Relaxed structures: NH4At

In NH4At, one N atom in 8 was replaced by O, P or As. All runs used one cell of 48 atoms, in which the atoms and the lattice relaxed.

NH4At (P-43m), relaxed in r2SCAN:
{"group": "P-43m", "cell": {"a": 4.437}, "sites": [["At", "1b", 0.5, 0.5, 0.5], ["H", "4e", 0.1342, 0.1342, 0.8658], ["N", "1a", 0, 0, 0]]}

NH4At (P-43m), relaxed in PBEsol:
{"group": "P-43m", "cell": {"a": 4.353}, "sites": [["At", "1b", 0.5, 0.5, 0.5], ["H", "4e", 0.1388, 0.1388, 0.8612], ["N", "1a", 0, 0, 0]]}

NH4At (P-43m), relaxed in r2SCAN+rVV10:
{"group": "P-43m", "cell": {"a": 4.383}, "sites": [["At", "1b", 0.5, 0.5, 0.5], ["H", "4e", 0.1361, 0.1361, 0.8639], ["N", "1a", 0, 0, 0]]}

O substituting for N in NH4At (P-43m), 1 in 8, spin-polarized, relaxed in r2SCAN (doubtful):
{"group": "P-43m", "cell": {"a": 8.881}, "sites": [["At", "4e", 0.231, 0.231, 0.231], ["At", "4e", 0.2597, 0.2597, 0.7403], ["H", "4e", 0.0745, 0.0745, 0.0745], ["H", "4e", 0.4327, 0.4327, 0.5673], ["H", "12i", 0.0668, 0.433, 0.433], ["H", "12i", 0.067, 0.067, 0.567], ["N", "1b", 0.5, 0.5, 0.5], ["N", "3c", 0, 0.5, 0.5], ["N", "3d", 0, 0, 0.5], ["O", "1a", 0, 0, 0]]}

O substituting for N in NH4At (P-43m), 1 in 8, spin-polarized, relaxed in PBEsol:
{"group": "P-43m", "cell": {"a": 8.704}, "sites": [["At", "4e", 0.2343, 0.2343, 0.2343], ["At", "4e", 0.2562, 0.2562, 0.7438], ["H", "4e", 0.0767, 0.0767, 0.0767], ["H", "4e", 0.4304, 0.4304, 0.5696], ["H", "12i", 0.0693, 0.0693, 0.5696], ["H", "12i", 0.0693, 0.4307, 0.4307], ["N", "1b", 0.5, 0.5, 0.5], ["N", "3c", 0, 0.5, 0.5], ["N", "3d", 0, 0, 0.5], ["O", "1a", 0, 0, 0]]}

O substituting for N in NH4At (P-43m), 1 in 8, spin-polarized, relaxed in r2SCAN+rVV10:
{"group": "P-43m", "cell": {"a": 8.759}, "sites": [["At", "4e", 0.235, 0.235, 0.235], ["At", "4e", 0.2573, 0.2573, 0.7427], ["H", "4e", 0.0756, 0.0756, 0.0756], ["H", "4e", 0.4317, 0.4317, 0.5683], ["H", "12i", 0.068, 0.068, 0.5682], ["H", "12i", 0.068, 0.432, 0.432], ["N", "1b", 0.5, 0.5, 0.5], ["N", "3c", 0, 0.5, 0.5], ["N", "3d", 0, 0, 0.5], ["O", "1a", 0, 0, 0]]}

P substituting for N in NH4At (P-43m), 1 in 8, relaxed in r2SCAN:
{"group": "P-43m", "cell": {"a": 8.971}, "sites": [["At", "4e", 0.2387, 0.2387, 0.7613], ["At", "4e", 0.268, 0.268, 0.268], ["H", "4e", 0.0908, 0.0908, 0.0908], ["H", "4e", 0.4339, 0.4339, 0.5661], ["H", "12i", 0.0663, 0.0663, 0.5666], ["H", "12i", 0.0671, 0.4339, 0.4339], ["N", "1b", 0.5, 0.5, 0.5], ["N", "3c", 0, 0.5, 0.5], ["N", "3d", 0, 0, 0.5], ["P", "1a", 0, 0, 0]]}

P substituting for N in NH4At (P-43m), 1 in 8, relaxed in PBEsol:
{"group": "P-43m", "cell": {"a": 8.793}, "sites": [["At", "4e", 0.2391, 0.2391, 0.7609], ["At", "4e", 0.2671, 0.2671, 0.2671], ["H", "4e", 0.0942, 0.0942, 0.0942], ["H", "4e", 0.4316, 0.4316, 0.5684], ["H", "12i", 0.0686, 0.0686, 0.569], ["H", "12i", 0.0693, 0.4315, 0.4315], ["N", "1b", 0.5, 0.5, 0.5], ["N", "3c", 0, 0.5, 0.5], ["N", "3d", 0, 0, 0.5], ["P", "1a", 0, 0, 0]]}

P substituting for N in NH4At (P-43m), 1 in 8, relaxed in r2SCAN+rVV10:
{"group": "P-43m", "cell": {"a": 8.859}, "sites": [["At", "4e", 0.2403, 0.2403, 0.7597], ["At", "4e", 0.267, 0.267, 0.267], ["H", "4e", 0.092, 0.092, 0.092], ["H", "4e", 0.4329, 0.4329, 0.5671], ["H", "12i", 0.0673, 0.0673, 0.5676], ["H", "12i", 0.0678, 0.4328, 0.4328], ["N", "1b", 0.5, 0.5, 0.5], ["N", "3c", 0, 0.5, 0.5], ["N", "3d", 0, 0, 0.5], ["P", "1a", 0, 0, 0]]}

P substituting for N in NH4At (P-43m), 1 in 8, relaxed in HSE06:
{"group": "P-43m", "cell": {"a": 9.028}, "sites": [["At", "4e", 0.2366, 0.2366, 0.7634], ["At", "4e", 0.269, 0.269, 0.269], ["H", "4e", 0.0901, 0.0901, 0.0901], ["H", "4e", 0.4344, 0.4344, 0.5656], ["H", "12i", 0.0658, 0.0658, 0.5662], ["H", "12i", 0.0665, 0.4344, 0.4344], ["N", "1b", 0.5, 0.5, 0.5], ["N", "3c", 0, 0.5, 0.5], ["N", "3d", 0, 0, 0.5], ["P", "1a", 0, 0, 0]]}

As substituting for N in NH4At (P-43m), 1 in 8, relaxed in r2SCAN:
{"group": "P-43m", "cell": {"a": 8.988}, "sites": [["As", "1a", 0, 0, 0], ["At", "4e", 0.2423, 0.2423, 0.7577], ["At", "4e", 0.2673, 0.2673, 0.2673], ["H", "4e", 0.0967, 0.0967, 0.0967], ["H", "4e", 0.434, 0.434, 0.566], ["H", "12i", 0.0662, 0.0662, 0.5665], ["H", "12i", 0.0667, 0.4339, 0.4339], ["N", "1b", 0.5, 0.5, 0.5], ["N", "3c", 0, 0.5, 0.5], ["N", "3d", 0, 0, 0.5]]}

As substituting for N in NH4At (P-43m), 1 in 8, relaxed in PBEsol:
{"group": "P-43m", "cell": {"a": 8.814}, "sites": [["As", "1a", 0, 0, 0], ["At", "4e", 0.2426, 0.2426, 0.7574], ["At", "4e", 0.2673, 0.2673, 0.2673], ["H", "4e", 0.1003, 0.1003, 0.1003], ["H", "4e", 0.4317, 0.4317, 0.5683], ["H", "12i", 0.0684, 0.0684, 0.569], ["H", "12i", 0.0692, 0.4317, 0.4317], ["N", "1b", 0.5, 0.5, 0.5], ["N", "3c", 0, 0.5, 0.5], ["N", "3d", 0, 0, 0.5]]}

As substituting for N in NH4At (P-43m), 1 in 8, relaxed in r2SCAN+rVV10:
{"group": "P-43m", "cell": {"a": 8.876}, "sites": [["As", "1a", 0, 0, 0], ["At", "4e", 0.2434, 0.2434, 0.7566], ["At", "4e", 0.267, 0.267, 0.267], ["H", "4e", 0.0981, 0.0981, 0.0981], ["H", "4e", 0.433, 0.433, 0.567], ["H", "12i", 0.067, 0.067, 0.5676], ["H", "12i", 0.0676, 0.433, 0.433], ["N", "1b", 0.5, 0.5, 0.5], ["N", "3c", 0, 0.5, 0.5], ["N", "3d", 0, 0, 0.5]]}

As substituting for N in NH4At (P-43m), 1 in 8, relaxed in HSE06:
{"group": "P-43m", "cell": {"a": 9.045}, "sites": [["As", "1a", 0, 0, 0], ["At", "4e", 0.2403, 0.2403, 0.7597], ["At", "4e", 0.2684, 0.2684, 0.2684], ["H", "4e", 0.096, 0.096, 0.096], ["H", "4e", 0.4345, 0.4345, 0.5655], ["H", "12i", 0.0656, 0.0656, 0.5661], ["H", "12i", 0.0662, 0.4344, 0.4344], ["N", "1b", 0.5, 0.5, 0.5], ["N", "3c", 0, 0.5, 0.5], ["N", "3d", 0, 0, 0.5]]}
